Relaxed point defects in BaSc2Te4 (Pnma)

Each is one defect in a periodic cell, named by the atoms that it adds and removes. Nearby atoms may have rearranged, and its site needn't be the most stable one. Unless it was free, the lattice is the bulk crystal's, which may come from another functional.

One Te vacancy (Ba12Sc24Te47, charge +2), relaxed in r2SCAN+rVV10:
83
Lattice="0 -12.8519 0 -13.3499 0 0 0 0 -15.5946" pbc="T T T"
Te -11.732 -9.638 -15.19
Te -11.727 -5.356 -15.194
Te -11.732 -1.075 -15.191
Te -7.835 -5.351 -14.482
Te -7.834 -9.619 -14.427
Te -7.835 -1.082 -14.427
Sc -1.072 -9.639 -14.082
Sc -1.063 -5.352 -14.083
Sc -1.074 -1.065 -14.082
Sc -5.872 -7.475 -13.967
Sc -5.873 -3.219 -13.968
Sc -5.933 -11.771 -13.866
Te -3.973 -9.636 -13.256
Te -3.943 -5.352 -13.26
Te -3.975 -1.066 -13.257
Ba -10.189 -11.783 -12.936
Ba -10.197 -7.488 -12.941
Ba -10.2 -3.225 -12.94
Te -0.368 -11.778 -12.221
Te -0.371 -7.501 -12.222
Te -0.375 -3.201 -12.224
Te -7.015 -7.368 -11.218
Te -7.024 -3.33 -11.22
Te -7.125 -11.78 -11.076
Ba -3.499 -11.781 -10.489
Ba -3.499 -7.512 -10.459
Ba -3.503 -3.196 -10.459
Te -10.606 -9.646 -10.096
Te -10.641 -5.356 -10.125
Te -10.606 -1.065 -10.096
Sc -12.595 -11.783 -9.509
Sc -7.75 -9.417 -9.527
Sc -12.609 -7.486 -9.511
Sc -12.61 -3.227 -9.513
Sc -7.751 -1.286 -9.521
Sc -7.786 -5.35 -9.243
Te -1.175 -9.648 -8.919
Te -1.187 -5.353 -8.934
Te -1.175 -1.06 -8.919
Te -5.2 -9.734 -8.195
Te -5.067 -5.356 -8.191
Te -5.198 -0.978 -8.195
Te -8.318 -7.55 -7.399
Te -8.319 -3.155 -7.396
Te -12.042 -11.782 -6.67
Te -12.152 -7.471 -6.655
Te -12.152 -3.242 -6.656
Sc -5.605 -7.506 -6.29
Sc -5.604 -3.208 -6.29
Sc -5.283 -11.783 -6.157
Sc -0.668 -9.592 -6.087
Sc -0.769 -5.356 -6.079
Sc -0.667 -1.119 -6.089
Te -2.717 -7.525 -5.497
Te -2.718 -3.182 -5.497
Te -2.579 -11.781 -5.432
Ba -9.838 -5.355 -5.1
Ba -9.884 -9.606 -5.029
Ba -9.886 -1.106 -5.026
Te -6.366 -9.712 -4.489
Te -6.306 -5.357 -4.462
Te -6.365 -1.004 -4.487
Te -12.979 -5.359 -3.365
Te -12.982 -9.638 -3.348
Te -12.984 -1.078 -3.347
Ba -3.16 -9.635 -2.66
Ba -3.151 -5.354 -2.695
Ba -3.162 -1.071 -2.659
Te -9.405 -11.783 -2.301
Te -9.395 -7.5 -2.304
Te -9.393 -3.214 -2.305
Sc -7.437 -9.665 -1.687
Sc -7.434 -5.363 -1.731
Sc -7.437 -1.061 -1.686
Sc -12.303 -11.783 -1.482
Sc -12.301 -7.492 -1.494
Sc -12.301 -3.223 -1.495
Te -5.507 -7.509 -1.217
Te -5.505 -3.209 -1.217
Te -5.502 -11.784 -1.129
Te -1.642 -11.779 -0.39
Te -1.639 -7.494 -0.389
Te -1.638 -3.214 -0.389

One Ba vacancy (Ba11Sc24Te48, charge -2), relaxed in r2SCAN+rVV10:
83
Lattice="0 -12.8519 0 -13.3499 0 0 0 0 -15.5946" pbc="T T T"
Te -11.718 -9.682 -15.196
Te -11.713 -1.028 -15.199
Te -11.714 -5.355 -15.149
Te -7.873 -9.664 -14.458
Te -7.874 -1.028 -14.458
Te -7.879 -5.345 -14.439
Sc -1.053 -9.658 -14.094
Sc -1.078 -5.351 -14.085
Sc -1.046 -1.046 -14.094
Sc -5.979 -11.768 -13.869
Sc -5.962 -7.517 -13.906
Sc -5.96 -3.164 -13.905
Te -3.971 -9.63 -13.284
Te -3.982 -5.349 -13.275
Te -3.968 -1.067 -13.283
Ba -10.189 -7.656 -12.894
Ba -10.192 -3.053 -12.898
Te -0.391 -11.775 -12.254
Te -0.382 -7.5 -12.235
Te -0.379 -3.201 -12.234
Te -7.065 -11.776 -11.16
Te -7.056 -7.5 -11.158
Te -7.048 -3.199 -11.154
Ba -3.513 -11.778 -10.503
Ba -3.5 -7.497 -10.493
Ba -3.5 -3.207 -10.494
Te -10.638 -5.353 -10.169
Te -10.634 -9.637 -10.056
Te -10.635 -1.071 -10.056
Sc -12.548 -11.78 -9.596
Sc -12.578 -7.52 -9.507
Sc -12.576 -3.187 -9.505
Sc -7.759 -9.66 -9.322
Sc -7.764 -5.351 -9.317
Sc -7.761 -1.041 -9.322
Te -1.175 -9.642 -8.95
Te -1.167 -5.35 -8.938
Te -1.175 -1.061 -8.95
Te -5.047 -9.633 -8.199
Te -5.05 -5.353 -8.218
Te -5.048 -1.076 -8.2
Te -8.292 -11.777 -7.37
Te -8.294 -7.487 -7.39
Te -8.294 -3.215 -7.39
Te -12.18 -11.781 -6.675
Te -12.179 -7.488 -6.639
Te -12.181 -3.223 -6.638
Sc -5.597 -11.781 -6.292
Sc -5.603 -7.494 -6.296
Sc -5.605 -3.215 -6.295
Sc -0.742 -9.645 -6.095
Sc -0.747 -5.355 -6.075
Sc -0.743 -1.066 -6.094
Te -2.711 -11.778 -5.466
Te -2.713 -7.496 -5.469
Te -2.713 -3.209 -5.47
Ba -9.852 -9.637 -5.127
Ba -9.844 -5.354 -5.112
Ba -9.853 -1.07 -5.126
Te -6.3 -9.635 -4.441
Te -6.3 -5.356 -4.438
Te -6.297 -1.075 -4.44
Te -12.983 -9.636 -3.369
Te -12.984 -1.076 -3.37
Te -12.975 -5.357 -3.341
Ba -3.17 -9.631 -2.681
Ba -3.158 -5.35 -2.683
Ba -3.169 -1.071 -2.682
Te -9.381 -11.781 -2.358
Te -9.384 -7.5 -2.338
Te -9.384 -3.212 -2.338
Sc -7.425 -9.654 -1.683
Sc -7.436 -5.363 -1.697
Sc -7.425 -1.073 -1.683
Sc -12.268 -11.781 -1.49
Sc -12.277 -7.523 -1.459
Sc -12.278 -3.188 -1.461
Te -5.499 -7.487 -1.162
Te -5.5 -3.226 -1.162
Te -5.489 -11.782 -1.149
Te -1.635 -11.779 -0.429
Te -1.636 -7.491 -0.403
Te -1.636 -3.212 -0.405

One Sc vacancy (Ba12Sc23Te48, charge -3), relaxed in r2SCAN+rVV10:
83
Lattice="0 -12.8519 0 -13.3499 0 0 0 0 -15.5946" pbc="T T T"
Te -11.714 -9.653 -15.178
Te -11.724 -5.357 -15.195
Te -11.714 -1.059 -15.177
Te -7.842 -5.35 -14.46
Te -7.865 -9.646 -14.441
Te -7.867 -1.053 -14.442
Sc -1.068 -9.712 -14.073
Sc -1.07 -5.352 -14.092
Sc -1.069 -0.995 -14.074
Sc -5.921 -7.5 -13.868
Sc -5.923 -3.188 -13.868
Sc -5.934 -11.77 -13.847
Te -3.958 -5.35 -13.28
Te -3.968 -1.062 -13.25
Te -3.969 -9.641 -13.25
Ba -10.171 -7.494 -12.884
Ba -10.171 -3.219 -12.884
Ba -10.275 -11.784 -12.731
Te -0.373 -7.5 -12.264
Te -0.372 -3.204 -12.264
Te -0.417 -11.779 -12.245
Te -7 -7.469 -11.159
Te -6.999 -3.24 -11.159
Te -7.025 -11.78 -11.139
Ba -3.391 -11.782 -10.414
Ba -3.467 -7.492 -10.444
Ba -3.469 -3.218 -10.447
Te -10.58 -9.562 -10.139
Te -10.64 -5.356 -10.123
Te -10.581 -1.148 -10.138
Sc -12.597 -7.574 -9.512
Sc -12.595 -3.138 -9.51
Sc -7.833 -9.616 -9.336
Sc -7.782 -5.355 -9.306
Sc -7.833 -1.093 -9.335
Te -1.175 -9.585 -8.959
Te -1.136 -5.353 -8.952
Te -1.178 -1.128 -8.958
Te -5.082 -9.636 -8.212
Te -5.06 -5.356 -8.192
Te -5.082 -1.079 -8.211
Te -8.311 -11.78 -7.405
Te -8.289 -7.484 -7.366
Te -8.289 -3.225 -7.367
Te -12.179 -11.782 -6.676
Te -12.174 -7.488 -6.64
Te -12.174 -3.225 -6.64
Sc -5.616 -11.782 -6.321
Sc -5.58 -7.512 -6.293
Sc -5.58 -3.201 -6.291
Sc -0.718 -9.701 -6.181
Sc -0.715 -1.01 -6.183
Sc -0.757 -5.356 -6.1
Te -2.736 -11.781 -5.481
Te -2.707 -7.494 -5.448
Te -2.707 -3.213 -5.447
Ba -9.896 -9.667 -5.151
Ba -9.897 -1.044 -5.151
Ba -9.857 -5.355 -5.121
Te -6.312 -9.649 -4.437
Te -6.295 -5.358 -4.433
Te -6.311 -1.065 -4.435
Te -12.986 -9.632 -3.349
Te -12.973 -5.358 -3.348
Te -12.985 -1.085 -3.348
Ba -3.165 -9.632 -2.715
Ba -3.16 -5.353 -2.678
Ba -3.167 -1.073 -2.714
Te -9.386 -11.786 -2.333
Te -9.387 -7.507 -2.337
Te -9.386 -3.212 -2.332
Sc -7.428 -9.656 -1.71
Sc -7.424 -5.368 -1.727
Sc -7.427 -1.078 -1.709
Sc -12.285 -11.784 -1.509
Sc -12.298 -7.518 -1.496
Sc -12.298 -3.195 -1.496
Te -5.498 -11.785 -1.133
Te -5.501 -7.509 -1.147
Te -5.502 -3.213 -1.147
Te -1.648 -11.78 -0.472
Te -1.636 -7.509 -0.408
Te -1.638 -3.198 -0.408

One Sc vacancy (Ba12Sc23Te48, charge -2, atomic moments summing to 0.6 μB), relaxed in r2SCAN+rVV10:
83
Lattice="0 -12.8519 0 -13.3499 0 0 0 0 -15.5946" pbc="T T T"
Te -11.718 -9.652 -15.178
Te -11.726 -5.353 -15.2
Te -11.719 -1.056 -15.18
Te -7.84 -5.35 -14.46
Te -7.864 -9.648 -14.441
Te -7.868 -1.049 -14.439
Sc -1.076 -9.703 -14.073
Sc -1.072 -5.351 -14.097
Sc -1.076 -1.001 -14.072
Sc -5.935 -11.772 -13.852
Sc -5.925 -7.503 -13.876
Sc -5.927 -3.188 -13.876
Te -3.969 -9.64 -13.255
Te -3.959 -5.352 -13.291
Te -3.969 -1.065 -13.258
Ba -10.166 -7.489 -12.888
Ba -10.165 -3.212 -12.88
Ba -10.261 -11.787 -12.733
Te -0.374 -7.491 -12.26
Te -0.374 -3.206 -12.26
Te -0.406 -11.775 -12.247
Te -7.003 -7.468 -11.157
Te -7 -3.239 -11.158
Te -7.026 -11.777 -11.14
Ba -3.473 -7.495 -10.456
Ba -3.477 -3.215 -10.456
Ba -3.402 -11.787 -10.43
Te -10.586 -9.56 -10.126
Te -10.641 -5.355 -10.112
Te -10.588 -1.138 -10.118
Sc -12.584 -7.564 -9.506
Sc -12.589 -3.147 -9.506
Sc -7.823 -9.615 -9.339
Sc -7.774 -5.353 -9.303
Sc -7.829 -1.096 -9.341
Te -1.172 -9.601 -8.962
Te -1.14 -5.353 -8.962
Te -1.169 -1.121 -8.962
Te -5.065 -9.636 -8.208
Te -5.053 -5.357 -8.193
Te -5.081 -1.077 -8.207
Te -8.316 -11.776 -7.411
Te -8.286 -7.488 -7.373
Te -8.292 -3.223 -7.372
Te -12.197 -11.789 -6.642
Te -12.173 -7.493 -6.63
Te -12.173 -3.226 -6.628
Sc -5.619 -11.784 -6.316
Sc -5.584 -7.507 -6.29
Sc -5.587 -3.204 -6.293
Sc -0.737 -9.68 -6.174
Sc -0.742 -1.037 -6.184
Sc -0.758 -5.351 -6.106
Te -2.731 -11.783 -5.491
Te -2.706 -7.494 -5.463
Te -2.711 -3.224 -5.456
Ba -9.876 -9.659 -5.14
Ba -9.849 -5.358 -5.114
Ba -9.874 -1.056 -5.139
Te -6.316 -9.648 -4.441
Te -6.298 -5.359 -4.434
Te -6.315 -1.067 -4.439
Te -12.986 -9.642 -3.354
Te -12.985 -1.07 -3.357
Te -12.979 -5.357 -3.349
Ba -3.171 -9.635 -2.715
Ba -3.163 -5.355 -2.676
Ba -3.171 -1.075 -2.714
Te -9.386 -11.786 -2.329
Te -9.388 -7.507 -2.329
Te -9.387 -3.212 -2.327
Sc -7.425 -9.655 -1.704
Sc -7.423 -5.366 -1.72
Sc -7.425 -1.076 -1.701
Sc -12.28 -11.783 -1.503
Sc -12.291 -7.516 -1.499
Sc -12.291 -3.197 -1.5
Te -5.499 -11.786 -1.133
Te -5.503 -7.507 -1.147
Te -5.502 -3.215 -1.149
Te -1.645 -11.78 -0.464
Te -1.631 -7.513 -0.412
Te -1.632 -3.194 -0.414

One interstitial Te atom (Ba12Sc24Te49, charge -2), relaxed in r2SCAN+rVV10:
85
Lattice="0 -12.8519 0 -13.3499 0 0 0 0 -15.5946" pbc="T T T"
Te -11.741 -9.601 -15.256
Te -11.737 -5.392 -15.257
Te -11.668 -1.078 -15.324
Te -7.823 -9.616 -14.504
Te -7.822 -5.365 -14.499
Te -7.833 -1.068 -14.48
Sc -1.133 -9.563 -14.215
Sc -1.129 -5.42 -14.22
Sc -5.905 -11.787 -13.875
Sc -5.925 -7.489 -13.926
Sc -5.901 -3.187 -13.876
Sc -0.837 -1.063 -13.809
Te -4.009 -9.612 -13.309
Te -4.007 -5.372 -13.315
Te -3.923 -1.066 -13.253
Ba -10.132 -11.683 -13.086
Ba -10.137 -3.313 -13.075
Ba -10.176 -7.497 -12.933
Te -0.364 -7.492 -12.31
Te -0.65 -11.423 -12.236
Te -0.645 -3.562 -12.24
Te -12.018 -1.064 -11.639
Te -7.11 -11.817 -11.164
Te -7.037 -7.497 -11.185
Te -7.109 -3.174 -11.16
Ba -3.57 -11.761 -10.464
Ba -3.448 -7.495 -10.517
Ba -3.571 -3.231 -10.467
Te -10.622 -9.671 -10.189
Te -10.624 -5.327 -10.185
Sc -12.549 -11.913 -9.61
Sc -12.607 -7.496 -9.571
Sc -12.553 -3.076 -9.609
Sc -7.755 -9.631 -9.33
Sc -7.757 -5.362 -9.329
Sc -7.724 -1.071 -9.173
Te -1.148 -9.642 -8.964
Te -1.15 -5.35 -8.966
Te -10.486 -1.072 -8.87
Te -1.268 -1.07 -8.913
Te -5.035 -9.61 -8.226
Te -5.038 -5.386 -8.228
Te -5.019 -1.072 -8.151
Te -8.302 -7.497 -7.406
Te -8.183 -11.664 -7.321
Te -8.186 -3.331 -7.318
Te -12.174 -7.499 -6.703
Te -12.249 -11.712 -6.643
Te -12.247 -3.284 -6.642
Sc -5.534 -11.758 -6.273
Sc -5.599 -7.498 -6.313
Sc -5.536 -3.24 -6.274
Sc -0.781 -9.603 -6.12
Sc -0.78 -5.392 -6.124
Sc -0.738 -1.073 -6.101
Te -2.694 -11.774 -5.452
Te -2.695 -3.221 -5.456
Te -2.746 -7.497 -5.432
Ba -9.863 -1.07 -5.26
Ba -9.872 -9.633 -5.139
Ba -9.874 -5.366 -5.138
Te -6.281 -1.073 -4.453
Te -6.286 -9.625 -4.444
Te -6.287 -5.376 -4.445
Te -12.981 -9.637 -3.396
Te -12.986 -5.37 -3.396
Te -12.973 -1.074 -3.398
Ba -3.168 -9.68 -2.684
Ba -3.169 -5.311 -2.685
Ba -3.135 -1.069 -2.671
Te -9.39 -11.785 -2.382
Te -9.377 -7.501 -2.363
Te -9.391 -3.215 -2.38
Sc -7.418 -9.663 -1.758
Sc -7.421 -5.353 -1.755
Sc -7.438 -1.081 -1.762
Sc -12.268 -7.498 -1.581
Sc -12.315 -11.779 -1.543
Sc -12.317 -3.224 -1.549
Te -5.503 -11.798 -1.156
Te -5.499 -7.499 -1.193
Te -5.505 -3.203 -1.157
Te -1.656 -7.496 -0.545
Te -1.608 -11.835 -0.388
Te -1.61 -3.157 -0.392

One interstitial Ba atom (Ba13Sc24Te48, charge +2), loosely relaxed in r2SCAN+rVV10:
85
Lattice="0 -12.8519 0 -13.3499 0 0 0 0 -15.5946" pbc="T T T"
Te -11.688 -9.642 -15.192
Te -11.864 -5.327 -15.165
Te -11.863 -1.099 -15.168
Te -7.857 -9.636 -14.444
Te -7.728 -5.522 -14.391
Te -7.732 -0.907 -14.397
Sc -1.023 -9.638 -14.104
Sc -1.171 -5.376 -14.009
Sc -1.168 -1.049 -14.012
Sc -5.859 -11.662 -13.843
Sc -5.854 -7.608 -13.837
Sc -5.869 -3.204 -13.829
Te -3.883 -9.64 -13.233
Te -3.986 -5.364 -13.222
Te -3.983 -1.057 -13.223
Ba -10.196 -11.806 -12.883
Ba -10.197 -7.482 -12.882
Ba -10.262 -3.22 -12.394
Te -0.37 -11.776 -12.228
Te -0.368 -7.498 -12.225
Te -0.411 -3.211 -12.179
Te -7.042 -11.775 -11.165
Te -7.042 -7.501 -11.164
Te -7.043 -3.213 -11.145
Ba -3.504 -11.787 -10.457
Ba -3.501 -7.492 -10.457
Ba -3.51 -3.213 -10.433
Te -10.644 -9.641 -10.132
Te -10.662 -5.41 -9.94
Te -10.661 -1.023 -9.949
Sc -12.626 -11.737 -9.493
Sc -12.628 -7.543 -9.492
Sc -12.683 -3.212 -9.394
Sc -7.74 -9.64 -9.342
Sc -7.715 -5.376 -9.286
Sc -7.714 -1.048 -9.289
Te -1.215 -9.64 -8.943
Te -1.194 -5.379 -8.936
Te -1.195 -1.046 -8.938
Te -5.038 -9.64 -8.242
Te -5.035 -5.37 -8.206
Te -5.037 -1.06 -8.206
Te -8.274 -11.735 -7.425
Te -8.273 -7.545 -7.424
Te -8.272 -3.211 -7.412
Te -12.24 -11.74 -6.647
Te -12.24 -7.544 -6.646
Te -12.236 -3.216 -6.585
Sc -5.581 -11.734 -6.325
Sc -5.582 -7.547 -6.323
Sc -5.574 -3.216 -6.33
Sc -0.813 -9.642 -6.091
Sc -0.804 -5.38 -6.092
Sc -0.805 -1.051 -6.093
Te -2.74 -11.776 -5.464
Te -2.739 -7.505 -5.468
Te -2.729 -3.214 -5.46
Ba -9.888 -5.458 -5.316
Ba -9.892 -0.97 -5.314
Ba -9.854 -9.641 -5.137
Te -6.254 -5.399 -4.511
Te -6.253 -1.032 -4.514
Te -6.309 -9.642 -4.438
Te -12.981 -9.642 -3.362
Te -13.018 -5.402 -3.373
Te -13.021 -1.03 -3.374
Te -9.238 -3.214 -2.996
Ba -3.138 -9.64 -2.697
Ba -3.204 -5.364 -2.694
Ba -3.205 -1.063 -2.694
Te -9.414 -11.802 -2.347
Te -9.412 -7.49 -2.345
Sc -7.315 -5.54 -1.887
Sc -7.314 -0.911 -1.89
Sc -7.448 -9.652 -1.73
Sc -12.687 -3.214 -1.584
Sc -12.312 -11.754 -1.512
Sc -12.31 -7.528 -1.51
Te -5.457 -11.73 -1.135
Te -5.457 -7.562 -1.133
Te -5.639 -3.22 -1.135
Te -1.639 -11.782 -0.386
Te -1.639 -7.496 -0.386
Te -1.841 -3.213 -0.332
Ba -9.454 -3.21 -0.017

One interstitial Ba atom (Ba13Sc24Te48, charge +1, atomic moments summing to 0.6 μB), loosely relaxed in r2SCAN+rVV10:
85
Lattice="0 -12.8519 0 -13.3499 0 0 0 0 -15.5946" pbc="T T T"
Te -11.691 -9.641 -15.192
Te -11.871 -5.335 -15.164
Te -11.873 -1.092 -15.163
Te -7.857 -9.638 -14.444
Te -7.734 -5.527 -14.396
Te -7.734 -0.896 -14.398
Sc -1.023 -9.635 -14.102
Sc -1.176 -5.375 -14.009
Sc -1.175 -1.052 -14.009
Sc -5.855 -11.661 -13.85
Sc -5.855 -7.606 -13.842
Sc -5.894 -3.204 -13.842
Te -3.881 -9.637 -13.234
Te -3.993 -5.363 -13.223
Te -3.993 -1.059 -13.222
Ba -10.196 -11.801 -12.89
Ba -10.196 -7.486 -12.89
Ba -10.252 -3.221 -12.399
Te -0.369 -11.775 -12.226
Te -0.366 -7.495 -12.221
Te -0.404 -3.212 -12.18
Te -7.044 -11.775 -11.167
Te -7.046 -7.503 -11.163
Te -7.042 -3.212 -11.141
Ba -3.503 -11.788 -10.466
Ba -3.5 -7.492 -10.466
Ba -3.504 -3.214 -10.443
Te -10.645 -9.641 -10.131
Te -10.661 -5.408 -9.942
Te -10.661 -1.024 -9.95
Sc -12.627 -11.738 -9.494
Sc -12.627 -7.542 -9.49
Sc -12.681 -3.212 -9.4
Sc -7.742 -9.641 -9.341
Sc -7.716 -5.376 -9.286
Sc -7.715 -1.047 -9.288
Te -1.217 -9.639 -8.941
Te -1.195 -5.378 -8.933
Te -1.195 -1.047 -8.934
Te -5.04 -9.642 -8.242
Te -5.036 -5.369 -8.207
Te -5.037 -1.061 -8.209
Te -8.275 -11.734 -7.422
Te -8.274 -7.545 -7.422
Te -8.272 -3.212 -7.409
Te -12.239 -11.741 -6.648
Te -12.239 -7.544 -6.643
Te -12.233 -3.215 -6.59
Sc -5.582 -11.734 -6.326
Sc -5.582 -7.547 -6.326
Sc -5.577 -3.216 -6.33
Sc -0.813 -9.643 -6.089
Sc -0.804 -5.378 -6.088
Sc -0.805 -1.053 -6.088
Te -2.738 -11.777 -5.467
Te -2.736 -7.507 -5.47
Te -2.73 -3.214 -5.463
Ba -9.889 -5.454 -5.312
Ba -9.892 -0.973 -5.307
Ba -9.856 -9.641 -5.13
Te -6.248 -5.405 -4.512
Te -6.248 -1.029 -4.514
Te -6.308 -9.642 -4.441
Te -12.98 -9.642 -3.367
Te -13.018 -5.396 -3.373
Te -13.018 -1.039 -3.372
Te -9.195 -3.217 -3.009
Ba -3.137 -9.64 -2.694
Ba -3.205 -5.36 -2.688
Ba -3.202 -1.068 -2.687
Te -9.412 -11.805 -2.348
Te -9.41 -7.488 -2.344
Sc -7.316 -5.531 -1.879
Sc -7.312 -0.914 -1.883
Sc -7.449 -9.652 -1.725
Sc -12.692 -3.217 -1.562
Sc -12.315 -11.755 -1.51
Sc -12.312 -7.527 -1.508
Te -5.453 -11.73 -1.14
Te -5.456 -7.562 -1.136
Te -5.621 -3.217 -1.14
Te -1.64 -11.782 -0.384
Te -1.64 -7.497 -0.386
Te -1.845 -3.214 -0.319
Ba -9.462 -3.208 -0.021

One interstitial Sc atom (Ba12Sc25Te48, charge +3), relaxed in r2SCAN+rVV10:
85
Lattice="0 -12.8519 0 -13.3499 0 0 0 0 -15.5946" pbc="T T T"
Sc -9.593 -3.212 -15.54
Te -11.682 -9.64 -15.173
Te -11.692 -5.209 -15.197
Te -11.692 -1.217 -15.199
Te -7.907 -5.279 -14.49
Te -7.909 -1.146 -14.487
Te -7.878 -9.637 -14.444
Sc -1.03 -9.636 -14.094
Sc -1.12 -5.333 -14.043
Sc -1.12 -1.092 -14.044
Sc -5.917 -11.709 -13.86
Sc -5.917 -7.554 -13.857
Sc -5.866 -3.204 -13.891
Te -3.951 -9.637 -13.303
Te -3.991 -5.367 -13.279
Te -3.989 -1.053 -13.279
Ba -10.211 -11.812 -12.868
Ba -10.211 -7.472 -12.867
Ba -10.248 -3.222 -12.348
Te -0.369 -11.8 -12.248
Te -0.369 -7.472 -12.243
Te -0.404 -3.211 -12.183
Te -7.072 -11.813 -11.198
Te -7.075 -7.464 -11.198
Te -7.014 -3.213 -11.154
Ba -3.52 -11.786 -10.484
Ba -3.515 -7.493 -10.484
Ba -3.516 -3.213 -10.454
Te -10.65 -9.639 -10.133
Te -10.663 -5.416 -9.921
Te -10.665 -1.017 -9.932
Sc -12.633 -11.742 -9.485
Sc -12.635 -7.538 -9.482
Sc -12.676 -3.212 -9.378
Sc -7.75 -9.639 -9.345
Sc -7.717 -5.357 -9.275
Sc -7.719 -1.067 -9.28
Te -1.224 -9.64 -8.947
Te -1.2 -5.373 -8.937
Te -1.202 -1.049 -8.94
Te -5.052 -9.64 -8.238
Te -5.034 -5.372 -8.197
Te -5.037 -1.059 -8.199
Te -8.278 -11.747 -7.422
Te -8.276 -7.533 -7.42
Te -8.277 -3.211 -7.388
Te -12.222 -11.749 -6.639
Te -12.221 -7.537 -6.635
Te -12.227 -3.215 -6.572
Sc -5.596 -11.748 -6.308
Sc -5.592 -7.535 -6.306
Sc -5.569 -3.215 -6.321
Sc -0.801 -9.643 -6.093
Sc -0.797 -5.387 -6.098
Sc -0.8 -1.044 -6.099
Te -2.736 -7.51 -5.451
Te -2.715 -3.214 -5.459
Te -2.739 -11.77 -5.449
Ba -9.87 -5.425 -5.257
Ba -9.872 -1.003 -5.254
Ba -9.837 -9.642 -5.14
Te -6.307 -5.363 -4.479
Te -6.304 -1.067 -4.48
Te -6.285 -9.642 -4.416
Te -12.96 -9.642 -3.351
Te -12.978 -5.424 -3.374
Te -12.982 -1.007 -3.376
Ba -3.128 -9.638 -2.655
Ba -3.178 -5.365 -2.7
Ba -3.178 -1.06 -2.701
Te -9.381 -3.217 -2.602
Te -9.377 -11.795 -2.349
Te -9.378 -7.492 -2.35
Sc -7.325 -5.479 -1.833
Sc -7.322 -0.962 -1.834
Sc -7.432 -9.649 -1.722
Sc -12.559 -3.214 -1.651
Sc -12.24 -11.742 -1.52
Sc -12.24 -7.54 -1.521
Te -5.546 -3.216 -1.184
Te -5.476 -11.768 -1.11
Te -5.477 -7.52 -1.11
Te -1.565 -11.815 -0.383
Te -1.563 -7.461 -0.384
Te -1.728 -3.211 -0.377

One interstitial Sc atom (Ba12Sc25Te48, charge +2, atomic moments summing to 0.7 μB), loosely relaxed in r2SCAN+rVV10:
85
Lattice="0 -12.8519 0 -13.3499 0 0 0 0 -15.5946" pbc="T T T"
Sc -9.702 -3.209 -15.575
Te -11.689 -9.64 -15.18
Te -11.712 -5.29 -15.145
Te -11.713 -1.14 -15.14
Te -7.87 -9.639 -14.456
Te -7.924 -5.284 -14.498
Te -7.925 -1.14 -14.496
Sc -1.033 -9.636 -14.088
Sc -1.117 -5.325 -14.062
Sc -1.118 -1.098 -14.062
Sc -5.929 -11.736 -13.881
Sc -5.93 -7.534 -13.877
Sc -5.905 -3.207 -13.897
Te -3.965 -9.638 -13.305
Te -3.996 -5.365 -13.285
Te -3.995 -1.06 -13.285
Ba -10.209 -11.788 -12.882
Ba -10.209 -7.498 -12.882
Ba -10.26 -3.22 -12.389
Te -0.386 -11.795 -12.235
Te -0.386 -7.476 -12.232
Te -0.413 -3.21 -12.183
Te -7.067 -11.808 -11.197
Te -7.065 -7.468 -11.193
Te -7.03 -3.213 -11.157
Ba -3.52 -11.784 -10.492
Ba -3.519 -7.496 -10.492
Ba -3.516 -3.214 -10.463
Te -10.655 -9.641 -10.132
Te -10.666 -5.41 -9.945
Te -10.668 -1.023 -9.949
Sc -12.642 -11.744 -9.491
Sc -12.642 -7.536 -9.488
Sc -12.682 -3.213 -9.395
Sc -7.754 -9.639 -9.344
Sc -7.725 -5.359 -9.283
Sc -7.725 -1.067 -9.286
Te -1.228 -9.639 -8.946
Te -1.207 -5.375 -8.931
Te -1.207 -1.051 -8.931
Te -5.052 -9.64 -8.244
Te -5.038 -5.371 -8.205
Te -5.037 -1.061 -8.207
Te -8.283 -11.75 -7.419
Te -8.285 -7.529 -7.417
Te -8.289 -3.211 -7.388
Te -12.21 -11.75 -6.644
Te -12.209 -7.537 -6.642
Te -12.215 -3.216 -6.588
Sc -5.588 -11.75 -6.307
Sc -5.589 -7.531 -6.304
Sc -5.577 -3.215 -6.315
Sc -0.786 -9.643 -6.084
Sc -0.78 -5.385 -6.077
Sc -0.782 -1.046 -6.076
Te -2.717 -3.213 -5.457
Te -2.732 -11.768 -5.443
Te -2.733 -7.512 -5.444
Ba -9.886 -5.422 -5.242
Ba -9.886 -1.003 -5.239
Ba -9.847 -9.643 -5.126
Te -6.291 -5.37 -4.481
Te -6.289 -1.059 -4.482
Te -6.288 -9.643 -4.421
Te -12.964 -5.411 -3.375
Te -12.964 -1.024 -3.372
Te -12.967 -9.644 -3.342
Ba -3.163 -5.356 -2.678
Te -9.296 -3.215 -2.668
Ba -3.165 -1.064 -2.678
Ba -3.138 -9.637 -2.643
Te -9.373 -11.799 -2.337
Te -9.373 -7.486 -2.333
Sc -7.336 -5.426 -1.824
Sc -7.333 -1.007 -1.826
Sc -7.424 -9.645 -1.722
Sc -12.379 -3.217 -1.583
Sc -12.249 -11.768 -1.511
Sc -12.25 -7.516 -1.512
Te -5.51 -3.215 -1.164
Te -5.48 -11.774 -1.126
Te -5.481 -7.508 -1.124
Te -1.582 -11.803 -0.381
Te -1.582 -7.472 -0.381
Te -1.67 -3.212 -0.39
